Relaxed structures from a DFT study of Ni substituting for Al at the coincidence interface of NiAl(110) with O-terminated α-quartz SiO2(0001)

They can include metastable forms and reference structures, such as a clean host or a free molecule. Learned potentials proposed many of the starting structures, and made any amorphous part.

A slab (Al91Ni93O96Si40, net moment 2 μB), relaxed in r2SCAN with the first 54 atoms held:
320
Lattice="8.5906 0 0 0 20.2483 0 0 0 36.5" pbc="T T F"
Si 1.721 12.199 15.049
O 2.204 10.683 15.067
Si 1.805 7.101 15.336
Si 5.924 9.851 15.316
Si 1.688 17.089 15.341
Si 6.051 14.707 15.378
Si 6.151 19.43 15.353
Si 1.35 2.234 15.541
Si 5.831 4.633 15.468
O 5.475 0.411 16.125
O 1.165 8.38 16.137
O 6.087 8.532 16.229
O 5.422 11.062 16.289
O 6.557 13.489 16.318
O 2.344 15.921 16.283
O 1.01 3.581 16.354
O 2.326 6.003 16.386
O 5.229 15.69 16.383
O 0.728 17.831 16.438
O 6.41 18.176 16.367
O 6.87 3.853 16.504
Al 2.36 9.73 16.47
O 1.416 0.973 16.603
O 4.889 5.296 16.65
O 1.46 12.817 16.575
Al 8.49 4.444 17.481
Al 3.287 5 17.531
Al 5.874 12.322 17.498
Al 5.809 16.915 17.548
Al 3.006 16.685 17.829
Al 0.069 16.781 17.811
Al 0.117 0.612 17.944
Al 2.833 0.674 17.907
Al 5.644 0.659 17.853
Al 0.334 8.46 17.875
Al 0.188 12.48 17.932
Al 2.891 12.56 17.924
Ni 1.487 14.754 17.912
Al 5.774 8.43 17.958
Ni 4.417 14.513 18.017
Ni 7.367 14.653 18.017
Al 5.869 4.613 18.116
Ni 4.17 10.477 18.078
Ni 1.561 18.764 18.133
Ni 7.201 18.951 18.122
Ni 7.101 2.482 18.219
Ni 1.925 3.15 18.195
Ni 1.363 6.28 18.234
Ni 4.206 18.799 18.171
Ni 4.3 2.659 18.31
Ni 7.466 6.517 18.319
Ni 7.521 10.481 18.267
Ni 2.962 8.428 18.371
Ni 1.549 10.507 18.466
O 3.621 18.619 6.503
O 4.515 12.816 6.594
O 8.093 16.007 6.605
O 0.291 10.149 6.72
O 0.007 0.394 6.842
O 4.613 2.854 6.845
O 8.558 5.292 6.85
O 4.348 7.27 6.87
O 5.252 11.875 7.678
O 0.923 4.362 7.766
O 5.013 16.924 7.788
O 0.911 19.724 7.815
O 5.274 1.83 7.907
O 0.965 9.304 7.918
Si 7.526 16.325 8.049
Si 3.849 18.123 8.016
O 5.217 6.63 8.069
Si 4.05 12.869 8.143
Si 8.335 10.337 8.232
O 6.292 17.477 8.171
Si 8.287 0.369 8.429
Si 4.067 2.819 8.366
Si 8.297 5.201 8.44
Si 3.971 7.627 8.402
O 2.629 12.287 8.579
O 6.917 9.771 8.678
O 6.962 14.955 8.741
O 2.579 17.403 8.698
O 2.621 2.277 8.757
O 7.056 4.423 9.071
O 2.669 7.041 9.105
O 4.365 9.041 9.065
O 0.116 11.643 9.105
O 4.424 14.099 9.107
O 8.553 17.045 9.089
O 4.403 19.228 9.072
O 7.016 19.919 9.058
O 0.129 1.6 9.385
O 4.447 3.979 9.424
O 0.092 6.423 9.421
Si 5.735 9.573 9.749
Si 1.529 12.128 9.747
Si 5.808 14.618 9.795
Si 1.382 17.336 9.763
Si 5.695 19.638 9.93
Si 1.565 2.074 9.953
Si 5.846 4.386 10.13
Si 1.427 6.998 10.13
O 5.404 10.953 10.513
O 1.348 13.518 10.524
O 1.287 18.725 10.611
O 5.352 0.792 10.682
O 1.101 8.477 10.689
O 5.471 15.913 10.69
O 1.328 3.461 10.762
O 5.668 5.837 10.816
O 6.234 8.46 10.813
O 2.007 10.987 10.791
O 6.308 13.432 10.779
O 1.712 16.15 10.815
O 2.146 0.959 10.964
O 6 18.515 11.058
O 6.158 3.274 11.268
O 1.823 5.999 11.356
Si 1.655 9.666 11.636
Si 5.83 12.112 11.555
Si 1.588 14.737 11.551
Si 6.063 7.129 11.69
Si 5.788 17.074 11.746
Si 1.777 19.813 11.689
Si 5.725 1.824 11.849
Si 1.516 4.524 11.953
O 3.014 9.156 12.33
O 2.977 14.538 12.372
O 7.461 6.892 12.469
O 7.064 11.632 12.461
O 4.531 12.423 12.474
O 0.285 14.746 12.534
O 3.07 19.315 12.513
O 7.15 16.767 12.577
O 4.382 2.007 12.743
O 0.517 10.004 12.728
O 4.487 17.105 12.73
O 0.581 20.116 12.731
O 6.929 1.28 12.767
O 0.125 4.592 12.814
O 4.872 7.339 12.763
O 2.749 4.113 12.925
Si 3.886 13.627 13.338
Si 3.948 8.472 13.431
Si 8.174 15.881 13.443
Si 8.121 11.024 13.493
Si 3.876 18.368 13.533
Si 8.121 0.66 13.641
Si 8.047 5.868 13.561
Si 3.683 3.058 13.719
O 0.822 16.733 14.042
O 4.851 9.607 14.132
O 5.101 14.361 14.114
O 5.176 19.107 14.118
O 0.358 12.252 14.18
O 0.23 1.9 14.435
O 0.664 6.548 14.374
O 4.873 3.827 14.5
O 2.901 13.115 14.499
O 6.825 5.526 14.576
O 3.068 7.731 14.569
O 7.354 10.218 14.66
O 7.588 19.859 14.745
O 2.796 2.309 14.84
O 7.402 15.331 14.755
O 2.925 17.974 14.787
Ni 7.176 16.691 19.712
Ni 4.481 12.612 19.769
Ni 7.215 12.614 19.834
Ni 1.526 16.65 19.841
Ni 4.456 16.678 19.769
Ni 7.221 0.532 19.931
Al 0.121 14.618 19.9
Al 2.967 14.633 19.869
Al 5.851 14.642 19.898
Ni 1.516 0.439 19.99
Ni 4.361 0.494 19.998
Al 0.157 2.541 19.966
Ni 7.338 4.531 20.024
Ni 4.3 4.556 20.019
Al 5.812 6.528 20.04
Al 2.989 6.611 20.008
Ni 7.273 8.544 19.995
Al 5.838 10.586 19.985
Ni 1.553 12.59 20.021
Al 0.063 18.701 19.983
Al 5.799 18.744 19.989
Al 5.795 2.545 20.133
Ni 1.558 4.578 20.14
Ni 4.518 8.578 20.129
Al 2.921 18.693 20.055
Al 2.914 2.48 20.18
Al 0.157 6.569 20.218
Ni 1.479 8.591 20.246
Al 0.077 10.592 20.24
Al 3.061 10.556 20.17
Ni 1.548 14.632 21.881
Ni 7.241 14.638 21.915
Ni 4.418 14.652 21.893
Al 0.067 16.653 21.877
Al 2.983 16.653 21.884
Al 5.833 16.671 21.893
Al 0.076 0.475 22.009
Al 5.825 0.477 22.029
Ni 7.281 2.5 22.034
Al 0.081 12.635 22.018
Al 3.019 12.629 21.997
Al 5.821 12.631 21.961
Ni 1.488 18.682 22.008
Ni 4.405 18.682 22
Ni 7.244 18.699 22.002
Al 2.946 0.461 22.054
Ni 1.483 2.494 22.093
Ni 4.391 2.497 22.1
Al 0.104 4.526 22.117
Al 2.964 4.528 22.127
Al 5.829 4.52 22.075
Ni 4.408 6.538 22.054
Ni 7.231 6.524 22.095
Ni 1.588 6.556 22.139
Al 2.998 8.568 22.134
Al 5.865 8.561 22.106
Ni 1.571 10.607 22.14
Ni 4.456 10.594 22.115
Ni 7.204 10.62 22.115
Al 0.077 8.571 22.158
Al 0.107 14.637 23.941
Al 2.966 14.641 23.942
Ni 1.541 16.658 23.864
Ni 4.399 16.681 23.949
Ni 7.241 16.661 23.945
Ni 1.562 12.611 24.037
Al 5.824 14.652 23.958
Al 0.095 18.694 24.014
Al 2.942 18.7 24.007
Al 5.827 18.691 24.031
Ni 1.506 0.486 24.057
Ni 4.407 0.47 24.064
Ni 7.249 0.458 24.073
Al 0.082 2.51 24.108
Al 2.952 2.499 24.101
Al 5.843 2.486 24.11
Ni 4.417 4.499 24.137
Al 0.1 6.549 24.13
Al 2.997 6.543 24.148
Al 5.819 6.539 24.14
Ni 4.42 8.568 24.13
Al 0.096 10.601 24.103
Al 2.987 10.597 24.111
Al 5.837 10.607 24.132
Ni 4.417 12.621 24.097
Ni 7.223 12.633 24.059
Ni 1.527 4.541 24.154
Ni 7.251 4.532 24.159
Ni 1.538 8.575 24.164
Ni 7.261 8.573 24.152
Ni 4.351 14.676 25.942
Al 0.191 16.658 25.862
Al 2.924 16.671 25.931
Al 0.099 12.632 26.006
Ni 1.538 14.617 25.987
Ni 7.303 14.669 25.963
Al 5.768 16.666 26.012
Ni 4.33 18.694 26.005
Ni 7.311 18.662 26.044
Al 5.832 0.403 26.124
Al 0.108 0.47 26.067
Al 2.939 0.476 26.054
Ni 1.527 2.502 26.107
Ni 4.397 2.47 26.126
Ni 7.259 2.484 26.131
Al 2.973 4.514 26.15
Ni 1.567 6.56 26.129
Ni 7.241 6.553 26.134
Al 2.991 8.585 26.14
Al 5.819 8.585 26.143
Ni 1.528 10.599 26.11
Ni 4.407 10.614 26.097
Ni 7.267 10.613 26.113
Al 2.993 12.619 26.121
Ni 1.526 18.715 26.067
Al 0.104 4.545 26.187
Al 5.82 4.517 26.184
Ni 4.4 6.552 26.203
Al 0.102 8.549 26.189
Al 5.786 12.703 26.205
Ni 7.398 16.66 27.679
Ni 7.361 12.638 27.949
Ni 1.471 12.669 27.941
Ni 5.849 14.697 27.94
Ni 4.242 16.594 27.911
Ni 1.527 16.668 27.916
Ni 1.539 0.431 28.001
Ni 4.315 0.479 28.024
Ni 7.333 0.464 28.028
Ni 5.774 18.564 27.982
Ni 1.566 4.479 28.071
Ni 0.115 6.472 28.105
Ni 1.575 8.64 28.091
Ni 4.388 8.67 28.076
Ni 7.237 8.662 28.093
Al 2.989 14.598 28.071
Al 5.824 2.441 28.167
Al 0.122 2.467 28.232
Al 2.953 2.484 28.237
Ni 7.254 4.477 28.155
Ni 4.363 4.568 28.167
Al 5.907 6.647 28.226
Al 0.117 10.666 28.226
Al 2.952 10.685 28.168
Al 5.846 10.664 28.159
Al 0.062 14.66 28.19
Al 0.058 18.674 28.225
Al 3.02 18.663 28.157
Al 2.878 6.583 28.271
Al 5.988 16.668 29.523
Ni 8.398 16.64 29.712
Al 5.827 20.063 29.686
Al 0.101 7.999 29.789
Al 5.825 4.535 29.995

A slab (Al91Ni93O96Si40, net moment 2.1 μB), relaxed in r2SCAN with the first 54 atoms held:
320
Lattice="8.5906 0 0 0 20.2483 0 0 0 36.5" pbc="T T F"
Si 1.721 12.199 15.049
O 2.204 10.683 15.067
Si 1.805 7.101 15.336
Si 5.924 9.851 15.316
Si 1.688 17.089 15.341
Si 6.051 14.707 15.378
Si 6.151 19.43 15.353
Si 1.35 2.234 15.541
Si 5.831 4.633 15.468
O 5.475 0.411 16.125
O 1.165 8.38 16.137
O 6.087 8.532 16.229
O 5.422 11.062 16.289
O 6.557 13.489 16.318
O 2.344 15.921 16.283
O 1.01 3.581 16.354
O 2.326 6.003 16.386
O 5.229 15.69 16.383
O 0.728 17.831 16.438
O 6.41 18.176 16.367
O 6.87 3.853 16.504
Al 2.36 9.73 16.47
O 1.416 0.973 16.603
O 4.889 5.296 16.65
O 1.46 12.817 16.575
Al 8.49 4.444 17.481
Al 3.287 5 17.531
Al 5.874 12.322 17.498
Al 5.809 16.915 17.548
Al 3.006 16.685 17.829
Al 0.069 16.781 17.811
Al 0.117 0.612 17.944
Al 2.833 0.674 17.907
Al 5.644 0.659 17.853
Al 0.334 8.46 17.875
Al 0.188 12.48 17.932
Al 2.891 12.56 17.924
Ni 1.487 14.754 17.912
Al 5.774 8.43 17.958
Ni 4.417 14.513 18.017
Ni 7.367 14.653 18.017
Al 5.869 4.613 18.116
Ni 4.17 10.477 18.078
Ni 1.561 18.764 18.133
Ni 7.201 18.951 18.122
Ni 7.101 2.482 18.219
Ni 1.925 3.15 18.195
Ni 1.363 6.28 18.234
Ni 4.206 18.799 18.171
Ni 4.3 2.659 18.31
Ni 7.466 6.517 18.319
Ni 7.521 10.481 18.267
Ni 2.962 8.428 18.371
Ni 1.549 10.507 18.466
O 3.619 18.616 6.502
O 4.514 12.818 6.593
O 8.095 16.003 6.605
O 0.293 10.148 6.722
O 0.009 0.393 6.843
O 4.613 2.854 6.846
O 8.558 5.292 6.85
O 4.347 7.27 6.869
O 5.252 11.877 7.677
O 0.923 4.362 7.766
O 5.016 16.924 7.785
O 0.912 19.725 7.817
O 5.273 1.83 7.907
O 0.966 9.303 7.92
Si 7.528 16.323 8.049
Si 3.85 18.121 8.015
O 5.217 6.63 8.068
Si 4.05 12.87 8.143
Si 8.336 10.337 8.232
O 6.294 17.476 8.168
Si 8.288 0.369 8.43
Si 4.067 2.82 8.366
Si 8.297 5.2 8.441
Si 3.971 7.627 8.402
O 2.629 12.287 8.58
O 6.916 9.772 8.677
O 6.963 14.955 8.743
O 2.583 17.4 8.7
O 2.621 2.279 8.758
O 7.057 4.423 9.072
O 2.67 7.039 9.106
O 4.366 9.041 9.065
O 0.116 11.644 9.105
O 4.424 14.1 9.107
O 8.555 17.043 9.089
O 4.405 19.228 9.068
O 7.017 19.919 9.059
O 0.129 1.601 9.385
O 4.448 3.98 9.424
O 0.093 6.423 9.422
Si 5.735 9.574 9.748
Si 1.529 12.128 9.747
Si 5.807 14.618 9.796
Si 1.384 17.335 9.763
Si 5.695 19.638 9.929
Si 1.565 2.075 9.953
Si 5.846 4.386 10.13
Si 1.427 6.998 10.131
O 5.404 10.953 10.512
O 1.348 13.518 10.524
O 1.289 18.725 10.61
O 5.352 0.792 10.682
O 1.102 8.477 10.689
O 5.47 15.914 10.69
O 1.327 3.461 10.762
O 5.669 5.838 10.815
O 6.235 8.461 10.813
O 2.007 10.987 10.79
O 6.306 13.433 10.78
O 1.713 16.15 10.816
O 2.147 0.96 10.964
O 5.999 18.516 11.058
O 6.157 3.275 11.268
O 1.823 5.999 11.357
Si 1.655 9.666 11.636
Si 5.829 12.111 11.556
Si 1.589 14.736 11.552
Si 6.063 7.13 11.689
Si 5.788 17.074 11.747
Si 1.778 19.814 11.689
Si 5.725 1.824 11.849
Si 1.515 4.524 11.954
O 3.014 9.157 12.33
O 2.978 14.537 12.372
O 7.461 6.893 12.469
O 7.064 11.631 12.46
O 4.531 12.421 12.476
O 0.285 14.746 12.535
O 3.07 19.315 12.512
O 7.151 16.767 12.577
O 4.382 2.006 12.743
O 0.517 10.003 12.728
O 4.487 17.105 12.73
O 0.58 20.116 12.729
O 6.929 1.28 12.766
O 0.125 4.592 12.815
O 4.872 7.339 12.762
O 2.749 4.112 12.926
Si 3.886 13.626 13.338
Si 3.948 8.472 13.431
Si 8.174 15.881 13.443
Si 8.122 11.024 13.493
Si 3.876 18.369 13.533
Si 8.121 0.66 13.641
Si 8.047 5.869 13.561
Si 3.683 3.058 13.72
O 0.822 16.733 14.042
O 4.851 9.607 14.132
O 5.102 14.36 14.113
O 5.176 19.108 14.118
O 0.359 12.251 14.18
O 0.23 1.899 14.435
O 0.664 6.548 14.374
O 4.874 3.826 14.5
O 2.901 13.115 14.5
O 6.825 5.527 14.576
O 3.068 7.731 14.569
O 7.354 10.218 14.66
O 7.587 19.859 14.744
O 2.797 2.309 14.84
O 7.402 15.331 14.755
O 2.925 17.975 14.787
Ni 7.177 16.689 19.72
Ni 4.48 12.615 19.768
Ni 7.213 12.615 19.828
Ni 1.524 16.65 19.847
Ni 4.453 16.678 19.779
Ni 7.223 0.532 19.931
Al 0.12 14.62 19.903
Al 2.964 14.635 19.872
Al 5.851 14.644 19.901
Ni 1.516 0.438 19.991
Ni 4.359 0.491 19.996
Al 0.158 2.538 19.962
Ni 7.342 4.529 20.017
Ni 4.297 4.555 20.01
Al 5.81 6.529 20.034
Al 2.99 6.613 20.004
Ni 7.271 8.547 20
Al 5.836 10.589 19.982
Ni 1.553 12.591 20.021
Al 0.063 18.698 19.987
Al 5.801 18.742 19.992
Al 5.795 2.543 20.127
Ni 1.557 4.578 20.132
Ni 4.518 8.581 20.13
Al 2.918 18.689 20.058
Al 2.913 2.478 20.177
Al 0.156 6.572 20.216
Ni 1.481 8.594 20.249
Al 0.077 10.595 20.239
Al 3.061 10.558 20.17
Ni 1.545 14.632 21.887
Ni 7.241 14.641 21.924
Ni 4.416 14.656 21.897
Al 0.068 16.653 21.898
Al 2.976 16.653 21.904
Al 5.835 16.671 21.91
Al 0.078 0.473 22.009
Al 5.823 0.471 22.026
Ni 7.279 2.493 22.026
Ni 4.411 6.541 22.046
Al 0.079 12.636 22.015
Al 3.019 12.631 21.996
Al 5.82 12.634 21.955
Ni 1.487 18.68 22.017
Ni 4.404 18.673 21.995
Ni 7.246 18.691 22.01
Al 2.947 0.458 22.054
Ni 1.485 2.498 22.088
Ni 4.392 2.493 22.089
Al 0.098 4.526 22.103
Al 2.972 4.529 22.11
Al 5.828 4.52 22.059
Ni 7.227 6.525 22.088
Ni 1.59 6.556 22.131
Al 3.001 8.57 22.135
Al 5.864 8.562 22.11
Ni 1.571 10.605 22.14
Ni 4.457 10.596 22.113
Ni 7.202 10.622 22.11
Al 0.074 8.572 22.158
Al 0.105 14.64 23.949
Al 2.969 14.645 23.946
Ni 1.534 16.663 23.905
Ni 1.563 12.607 24.027
Ni 7.217 12.63 24.041
Al 5.819 14.656 23.961
Ni 4.403 16.683 23.972
Ni 7.237 16.666 23.995
Al 0.094 18.698 24.025
Al 2.946 18.701 24.009
Al 5.821 18.692 24.029
Ni 1.51 0.493 24.058
Ni 4.409 0.481 24.065
Ni 7.246 0.476 24.062
Al 0.078 2.51 24.097
Al 2.963 2.5 24.092
Al 5.838 2.494 24.101
Ni 1.533 4.541 24.109
Ni 4.431 4.505 24.119
Ni 7.231 4.531 24.137
Al 3.003 6.547 24.133
Al 5.822 6.539 24.143
Al 0.092 6.552 24.115
Ni 4.425 8.562 24.141
Al 0.093 10.602 24.102
Al 2.99 10.597 24.11
Al 5.837 10.606 24.129
Ni 4.42 12.622 24.09
Ni 1.534 8.58 24.162
Ni 7.26 8.568 24.163
Ni 7.285 14.672 25.95
Al 0.177 16.662 25.927
Al 0.092 12.628 25.994
Ni 1.544 14.621 25.971
Ni 4.353 14.684 25.954
Al 2.911 16.676 25.961
Ni 4.335 18.692 26.002
Ni 7.293 18.661 26.023
Al 5.829 0.415 26.109
Al 0.094 0.48 26.069
Al 2.965 0.482 26.061
Ni 1.534 2.486 26.085
Ni 4.421 2.495 26.139
Ni 7.237 2.497 26.129
Al 0.119 4.542 26.093
Al 2.956 4.516 26.085
Ni 1.559 6.571 26.088
Al 2.99 8.589 26.137
Ni 1.529 10.602 26.107
Ni 4.413 10.61 26.097
Ni 7.259 10.608 26.112
Al 2.997 12.622 26.111
Al 5.785 16.664 26.087
Ni 1.533 18.722 26.069
Al 5.827 4.535 26.227
Ni 4.399 6.557 26.206
Ni 7.243 6.555 26.155
Al 0.104 8.555 26.196
Al 5.819 8.575 26.154
Al 5.779 12.706 26.209
Ni 1.48 12.645 27.927
Ni 7.35 12.616 27.944
Ni 4.187 16.598 27.945
Ni 7.454 16.669 27.852
Ni 1.566 0.449 27.985
Ni 4.385 0.506 28.044
Ni 7.254 0.524 28.039
Ni 1.529 4.474 28.012
Ni 5.871 14.765 27.957
Ni 1.49 16.697 28.033
Ni 5.786 18.547 27.955
Ni 7.503 4.493 28.095
Ni 4.16 4.571 28.096
Ni 0.176 6.518 28.097
Ni 4.386 8.643 28.082
Ni 7.224 8.616 28.101
Ni 1.592 8.675 28.094
Al 0.073 14.603 28.06
Al 2.981 14.584 28.076
Al 0.049 18.784 28.105
Al 0.142 2.442 28.214
Al 2.945 2.477 28.227
Al 5.828 2.568 28.237
Al 5.85 10.636 28.164
Al 0.106 10.654 28.22
Al 2.971 10.693 28.165
Al 3.042 18.697 28.164
Al 2.828 6.593 28.26
Al 5.897 6.559 28.274
Ni 5.832 4.566 29.627
Al 5.863 16.747 29.576
Al 5.851 19.949 29.726
Al 0.127 8.031 29.796
Al 8.583 16.694 29.951

A slab (Al91Ni93O96Si40, net moment 2 μB), relaxed in r2SCAN with the first 54 atoms held:
320
Lattice="8.5906 0 0 0 20.2483 0 0 0 36.5" pbc="T T F"
Si 1.721 12.199 15.049
O 2.204 10.683 15.067
Si 1.805 7.101 15.336
Si 5.924 9.851 15.316
Si 1.688 17.089 15.341
Si 6.051 14.707 15.378
Si 6.151 19.43 15.353
Si 1.35 2.234 15.541
Si 5.831 4.633 15.468
O 5.475 0.411 16.125
O 1.165 8.38 16.137
O 6.087 8.532 16.229
O 5.422 11.062 16.289
O 6.557 13.489 16.318
O 2.344 15.921 16.283
O 1.01 3.581 16.354
O 2.326 6.003 16.386
O 5.229 15.69 16.383
O 0.728 17.831 16.438
O 6.41 18.176 16.367
O 6.87 3.853 16.504
Al 2.36 9.73 16.47
O 1.416 0.973 16.603
O 4.889 5.296 16.65
O 1.46 12.817 16.575
Al 8.49 4.444 17.481
Al 3.287 5 17.531
Al 5.874 12.322 17.498
Al 5.809 16.915 17.548
Al 3.006 16.685 17.829
Al 0.069 16.781 17.811
Al 0.117 0.612 17.944
Al 2.833 0.674 17.907
Al 5.644 0.659 17.853
Al 0.334 8.46 17.875
Al 0.188 12.48 17.932
Al 2.891 12.56 17.924
Ni 1.487 14.754 17.912
Al 5.774 8.43 17.958
Ni 4.417 14.513 18.017
Ni 7.367 14.653 18.017
Al 5.869 4.613 18.116
Ni 4.17 10.477 18.078
Ni 1.561 18.764 18.133
Ni 7.201 18.951 18.122
Ni 7.101 2.482 18.219
Ni 1.925 3.15 18.195
Ni 1.363 6.28 18.234
Ni 4.206 18.799 18.171
Ni 4.3 2.659 18.31
Ni 7.466 6.517 18.319
Ni 7.521 10.481 18.267
Ni 2.962 8.428 18.371
Ni 1.549 10.507 18.466
O 3.619 18.619 6.504
O 4.514 12.817 6.594
O 8.093 16.007 6.605
O 0.29 10.149 6.721
O 0.01 0.393 6.843
O 4.612 2.855 6.845
O 8.557 5.292 6.85
O 4.348 7.27 6.87
O 5.251 11.876 7.678
O 0.922 4.362 7.766
O 5.013 16.925 7.788
O 0.911 19.723 7.817
O 5.272 1.83 7.906
O 0.965 9.303 7.918
Si 7.526 16.324 8.05
Si 3.849 18.122 8.017
O 5.217 6.63 8.069
Si 4.05 12.869 8.143
Si 8.335 10.337 8.232
O 6.292 17.476 8.171
Si 8.287 0.368 8.43
Si 4.066 2.82 8.365
Si 8.296 5.2 8.44
Si 3.971 7.627 8.402
O 2.628 12.287 8.579
O 6.916 9.771 8.677
O 6.961 14.955 8.741
O 2.579 17.402 8.699
O 2.62 2.279 8.757
O 7.056 4.423 9.071
O 2.669 7.04 9.105
O 4.365 9.041 9.066
O 0.115 11.643 9.105
O 4.423 14.099 9.107
O 8.553 17.044 9.09
O 4.403 19.228 9.072
O 7.015 19.92 9.057
O 0.128 1.6 9.385
O 4.447 3.979 9.425
O 0.092 6.423 9.422
Si 5.734 9.573 9.749
Si 1.529 12.128 9.747
Si 5.807 14.618 9.795
Si 1.382 17.335 9.763
Si 5.695 19.638 9.929
Si 1.565 2.074 9.953
Si 5.845 4.386 10.13
Si 1.427 6.998 10.13
O 5.404 10.953 10.513
O 1.347 13.518 10.525
O 1.287 18.725 10.611
O 5.352 0.792 10.682
O 1.101 8.476 10.689
O 5.47 15.913 10.69
O 1.327 3.46 10.763
O 5.668 5.838 10.816
O 6.234 8.46 10.813
O 2.007 10.986 10.79
O 6.307 13.432 10.779
O 1.712 16.149 10.815
O 2.147 0.958 10.963
O 6 18.515 11.058
O 6.157 3.274 11.268
O 1.823 5.998 11.356
Si 1.654 9.666 11.636
Si 5.829 12.112 11.555
Si 1.588 14.736 11.551
Si 6.063 7.129 11.69
Si 5.788 17.074 11.746
Si 1.777 19.813 11.689
Si 5.725 1.824 11.849
Si 1.515 4.524 11.953
O 3.014 9.156 12.33
O 2.977 14.537 12.372
O 7.461 6.892 12.469
O 7.064 11.632 12.46
O 4.531 12.422 12.475
O 0.285 14.746 12.534
O 3.07 19.315 12.512
O 7.151 16.767 12.577
O 4.381 2.006 12.743
O 0.517 10.004 12.728
O 4.487 17.105 12.73
O 0.581 20.116 12.73
O 6.929 1.28 12.767
O 0.125 4.592 12.815
O 4.872 7.339 12.763
O 2.749 4.113 12.926
Si 3.886 13.626 13.338
Si 3.948 8.472 13.431
Si 8.174 15.881 13.443
Si 8.121 11.024 13.493
Si 3.876 18.368 13.533
Si 8.121 0.66 13.641
Si 8.047 5.869 13.561
Si 3.683 3.058 13.72
O 0.822 16.733 14.042
O 4.851 9.607 14.132
O 5.101 14.36 14.114
O 5.176 19.107 14.118
O 0.358 12.251 14.181
O 0.23 1.9 14.435
O 0.664 6.549 14.374
O 4.873 3.826 14.5
O 2.901 13.115 14.499
O 6.825 5.527 14.576
O 3.068 7.731 14.569
O 7.354 10.218 14.66
O 7.587 19.859 14.745
O 2.796 2.309 14.84
O 7.402 15.331 14.755
O 2.925 17.975 14.787
Ni 7.176 16.691 19.722
Ni 4.483 12.611 19.766
Ni 7.211 12.614 19.824
Ni 1.523 16.649 19.839
Ni 4.46 16.678 19.771
Ni 7.22 0.532 19.929
Al 0.119 14.619 19.902
Al 2.969 14.634 19.871
Al 5.849 14.644 19.903
Ni 1.517 0.434 19.992
Ni 4.36 0.492 19.997
Al 0.158 2.538 19.964
Ni 7.338 4.527 20.026
Ni 4.299 4.556 20.016
Al 5.812 6.527 20.039
Al 2.989 6.611 20.007
Ni 7.273 8.546 19.996
Al 5.837 10.586 19.981
Ni 1.554 12.595 20.021
Al 0.063 18.7 19.987
Al 5.799 18.742 19.997
Al 5.794 2.543 20.132
Ni 1.558 4.577 20.138
Ni 4.519 8.577 20.126
Al 2.921 18.689 20.056
Al 2.913 2.478 20.178
Al 0.156 6.568 20.217
Ni 1.478 8.592 20.244
Al 0.077 10.595 20.237
Al 3.061 10.556 20.167
Ni 1.55 14.632 21.884
Ni 7.238 14.64 21.92
Ni 4.417 14.655 21.908
Al 0.057 16.653 21.88
Al 2.989 16.651 21.879
Al 5.833 16.673 21.923
Al 0.08 0.472 22.008
Al 5.823 0.472 22.026
Ni 7.283 2.496 22.032
Al 0.08 12.636 22.012
Al 3.021 12.637 21.993
Al 5.821 12.634 21.953
Ni 1.498 18.677 22.015
Ni 4.393 18.68 22.012
Ni 7.246 18.696 22.013
Al 2.944 0.452 22.056
Ni 1.486 2.492 22.09
Ni 4.387 2.491 22.097
Al 0.106 4.524 22.115
Al 2.965 4.529 22.124
Al 5.828 4.517 22.072
Ni 4.409 6.538 22.052
Ni 7.232 6.522 22.094
Ni 1.587 6.557 22.138
Al 2.998 8.569 22.13
Al 5.865 8.561 22.102
Ni 1.574 10.611 22.135
Ni 4.455 10.597 22.107
Ni 7.203 10.619 22.108
Al 0.078 8.572 22.154
Ni 1.513 16.646 23.811
Al 0.107 14.635 23.939
Ni 1.575 12.615 24.021
Ni 7.217 12.632 24.04
Al 2.962 14.684 23.967
Al 5.825 14.659 23.966
Ni 4.407 16.679 23.965
Ni 7.26 16.671 24.014
Al 2.93 18.642 24.05
Al 0.105 18.698 24.02
Al 5.824 18.69 24.031
Ni 1.522 0.483 24.057
Ni 4.39 0.456 24.057
Ni 7.253 0.467 24.053
Al 0.088 2.509 24.103
Al 2.953 2.503 24.098
Al 5.839 2.483 24.1
Ni 4.419 4.502 24.132
Al 2.998 6.546 24.145
Al 5.821 6.541 24.136
Al 0.1 6.552 24.127
Ni 4.422 8.569 24.125
Ni 7.261 8.579 24.146
Al 0.097 10.608 24.094
Al 2.989 10.598 24.104
Al 5.834 10.614 24.121
Ni 4.411 12.632 24.081
Ni 1.527 4.545 24.152
Ni 7.252 4.53 24.155
Ni 1.537 8.579 24.16
Ni 4.328 14.69 25.949
Ni 7.314 14.706 25.943
Al 0.303 16.668 25.906
Ni 2.868 16.688 25.915
Al 0.099 12.639 25.987
Ni 1.559 14.592 25.971
Ni 7.314 18.64 26.014
Ni 4.327 18.708 26.003
Al 5.833 0.4 26.102
Al 0.106 0.482 26.061
Al 2.955 0.501 26.062
Ni 1.529 2.517 26.107
Ni 4.408 2.487 26.115
Ni 7.254 2.492 26.115
Al 2.977 4.522 26.146
Ni 1.567 6.569 26.126
Ni 7.242 6.561 26.13
Al 2.991 8.593 26.134
Al 5.822 8.59 26.135
Ni 1.524 10.597 26.1
Ni 4.415 10.617 26.085
Ni 7.26 10.629 26.1
Al 3.002 12.609 26.11
Al 5.737 16.671 26.056
Ni 1.546 18.755 26.094
Al 5.822 4.53 26.179
Al 0.103 4.554 26.184
Ni 4.399 6.561 26.198
Al 0.099 8.556 26.181
Al 5.782 12.735 26.19
Ni 7.461 16.674 27.765
Ni 1.482 12.646 27.921
Ni 7.347 12.635 27.935
Ni 5.856 14.777 27.911
Ni 4.157 16.614 27.89
Ni 5.787 18.541 27.937
Ni 1.553 0.485 27.996
Ni 4.363 0.493 28.028
Ni 7.291 0.507 28.024
Al 0.087 14.609 28.045
Al 2.965 14.608 28.034
Ni 1.499 16.711 28.038
Ni 1.571 4.496 28.066
Ni 0.114 6.482 28.102
Ni 1.571 8.641 28.084
Ni 4.39 8.675 28.069
Ni 7.236 8.674 28.086
Al 5.84 10.671 28.149
Al 3.026 18.702 28.131
Al 0.067 18.783 28.104
Al 0.118 2.49 28.224
Al 2.971 2.502 28.237
Al 5.82 2.471 28.163
Ni 7.25 4.494 28.154
Ni 4.367 4.589 28.164
Al 5.91 6.661 28.221
Al 0.112 10.669 28.214
Al 2.954 10.68 28.161
Al 2.881 6.595 28.267
Al 5.853 16.709 29.501
Al 5.851 19.974 29.694
Al 0.095 8.011 29.785
Al 8.527 16.675 29.908
Al 5.824 4.56 29.998
